Relaxed surfaces of Hf2GaSi (P21/m)

Miller indices refer to the conventional cell with roughly a = 5.3 Å, b = 3.8 Å, c = 7.6 Å, beta = 110.2°. A slab's termination, or an adsorbate's site, needn't be the most stable one. Unless it was free, the lattice is the bulk crystal's, which may come from another functional.

A (012) slab (8 Ga, 16 Hf and 8 Si atoms), relaxed in r2SCAN:
32
Lattice="5.3212 0 0 -2.5986 10.3172 0 0 0 23.5901" pbc="T T F"
Ga 2.605 8.967 7.315
Si 1.227 3.822 7.423
Hf 0.049 1.318 7.835
Hf 1.314 6.456 7.799
Ga 2.742 1.964 8.034
Si -1.277 7.117 8.125
Hf 4.034 4.397 8.293
Hf 0.027 9.503 8.279
Si 1.325 1.052 10.12
Ga 2.615 6.2 10.126
Hf 1.296 3.753 10.183
Hf 2.717 8.963 10.21
Hf 4.06 1.726 10.738
Hf 0.001 6.852 10.701
Si 4.105 4.421 10.963
Ga 0.174 9.588 10.983
Ga 2.549 3.46 12.608
Si -1.383 8.627 12.627
Hf 1.261 1.005 12.852
Hf 2.722 6.196 12.889
Hf 0.005 4.086 13.38
Hf 1.427 9.295 13.407
Si 3.996 1.679 13.47
Ga 0.107 6.848 13.464
Hf 2.695 3.545 15.311
Hf -1.311 8.651 15.297
Si -1.322 5.931 15.465
Ga 2.579 0.767 15.556
Hf -0.049 1.413 15.756
Hf 1.408 6.592 15.791
Si 1.495 9.226 16.167
Ga 0.118 4.081 16.275

A (10-1) slab (6 Ga, 12 Hf and 6 Si atoms), relaxed in r2SCAN:
24
Lattice="3.7534 0 0 0 7.5832 0 0 0 28.3266" pbc="T T F"
Ga 2.815 0.924 7.454
Si 2.815 4.733 7.558
Hf 0.938 2.909 8.088
Hf 0.938 6.537 8.174
Hf 2.815 0.872 10.242
Hf 2.815 4.753 10.27
Ga 0.938 2.816 10.833
Si 0.938 6.602 10.892
Si 2.815 2.822 12.467
Ga 2.815 6.607 12.528
Hf 0.938 0.96 13.071
Hf 0.938 4.675 13.135
Hf 2.815 2.85 15.191
Hf 2.815 6.564 15.255
Ga 0.938 0.917 15.799
Si 0.938 4.702 15.859
Si 2.815 0.922 17.434
Ga 2.815 4.709 17.494
Hf 0.938 2.771 18.056
Hf 0.938 6.652 18.085
Hf 2.815 0.987 20.153
Hf 2.815 4.616 20.238
Si 0.938 2.791 20.769
Ga 0.938 6.601 20.872

A (111) slab (8 Ga, 16 Hf and 8 Si atoms), relaxed in r2SCAN:
32
Lattice="6.5118 0 0 0.0399 8.4221 0 0 0 23.6316" pbc="T T F"
Ga 5.012 7.962 7.347
Si 1.748 3.735 7.428
Hf 0.536 1.24 7.831
Hf 3.743 5.442 7.837
Ga 5.874 3.782 8.054
Si 2.666 7.994 8.155
Hf 3.718 2.059 8.283
Hf 0.515 6.294 8.335
Si 6.009 2.101 10.113
Hf 1.627 3.772 10.185
Ga 2.794 6.311 10.169
Hf 4.97 8.005 10.247
Hf 1.588 0.443 10.715
Hf 4.938 4.672 10.765
Ga 3.709 2.187 10.983
Si 0.494 6.392 11.006
Si 3.894 0.367 12.626
Ga 0.679 4.573 12.648
Hf 5.962 2.088 12.867
Hf 2.8 6.317 12.917
Hf 2.762 2.988 13.446
Hf 5.97 7.176 13.385
Ga 1.594 0.448 13.462
Si 4.891 4.658 13.519
Hf 3.873 0.466 15.296
Hf 0.67 4.701 15.349
Si 1.762 7.187 15.477
Ga 5.026 2.978 15.577
Hf 0.645 1.317 15.795
Hf 3.853 5.519 15.8
Si 2.64 3.025 16.203
Ga 5.928 7.22 16.285

A (011) slab (8 Ga, 16 Hf and 8 Si atoms), relaxed in r2SCAN with the first 12 atoms held:
32
Lattice="5.3212 0 0 -2.5986 8.0112 0 0 0 27.7835" pbc="T T F"
Si -1.349 6.267 11.556
Hf 1.437 7.145 12.022
Hf 2.731 4.045 12.502
Ga 0.17 4.873 12.941
Ga 2.553 1.38 13.213
Hf -0.008 2.207 13.652
Hf -1.313 7.119 14.132
Si 1.473 7.997 14.598
Si -1.349 4.509 14.872
Hf 1.437 5.387 15.338
Hf 2.731 2.287 15.818
Ga 0.17 3.115 16.257
Hf 1.186 2.62 7.794
Si 3.827 3.496 7.889
Si 1.18 0.047 8.143
Hf 3.964 0.9 8.785
Hf 2.734 5.777 9.221
Ga 0.124 6.574 9.437
Ga 2.541 3.146 9.969
Hf -0.063 3.957 10.322
Hf 1.258 0.855 10.815
Si 4.065 1.732 11.317
Ga -0.039 7.634 16.48
Hf 0.013 0.461 16.983
Hf -1.296 5.385 17.467
Si 1.44 6.238 17.867
Si 4.01 2.799 18.336
Hf 1.431 3.66 18.615
Hf 2.711 0.522 19.018
Ga 0.134 1.411 19.745
Ga 0.149 5.837 19.993
Hf 2.782 6.772 19.999
